Relaxed crystal structures

LaVO4 (I41/amd), relaxed in PBE:
{"group": "I4_1/amd", "origin": 2, "cell": {"a": 7.525, "c": 6.559}, "sites": [["La", "4a", 0, 0.75, 0.125], ["V", "4b", 0, 0.25, 0.375], ["O", "16h", 0, 0.0733, 0.2079]]}

Ba3V2O8 (R-3m), relaxed in PBE:
{"group": "R-3m", "cell": {"a": 5.855, "c": 21.415}, "sites": [["Ba", "3a", 0, 0, 0], ["Ba", "6c", 0, 0, 0.2055], ["V", "6c", 0, 0, 0.407], ["O", "6c", 0, 0, 0.3273], ["O", "18h", 0.8393, 0.1607, 0.434]]}

LaVO4 (I41/a), relaxed in PBE:
{"group": "I4_1/a", "origin": 2, "cell": {"a": 5.229, "c": 12.032}, "sites": [["La", "4b", 0, 0.25, 0.625], ["V", "4a", 0, 0.25, 0.125], ["O", "16f", 0.1275, 0.0014, 0.2022]]}

VO(BO3) (P3m1), relaxed in PBE:
{"group": "P3m1", "cell": {"a": 5.284, "c": 5.098}, "sites": [["V", "1a", 0, 0, 0], ["B", "1b", "1/3", "2/3", 0.1032], ["O", "1a", 0, 0, 0.6893], ["O", "3d", 0.1837, 0.8163, 0.1097]]}

V2Si2O9 (P-3m1), relaxed in PBE:
{"group": "P-3m1", "cell": {"a": 5.552, "c": 8.697}, "sites": [["V", "2d", "1/3", "2/3", 0.3156], ["Si", "2c", 0, 0, 0.186], ["O", "1a", 0, 0, 0], ["O", "2d", "1/3", "2/3", 0.4982], ["O", "6i", 0.1604, 0.8396, 0.2462]]}

AlVO4 (P6422), relaxed in PBE:
{"group": "P6_422", "cell": {"a": 5.481, "c": 12.069}, "sites": [["V", "3c", 0.5, 0, 0], ["Al", "3d", 0.5, 0, 0.5], ["O", "12k", 0.4233, 0.2151, 0.5849]]}

VO(BO3) (I-4), relaxed in PBE:
{"group": "I-4", "cell": {"a": 5.013, "c": 7.299}, "sites": [["V", "2a", 0, 0, 0], ["B", "2c", 0, 0.5, 0.25], ["O", "8g", 0.0704, 0.271, 0.1345]]}
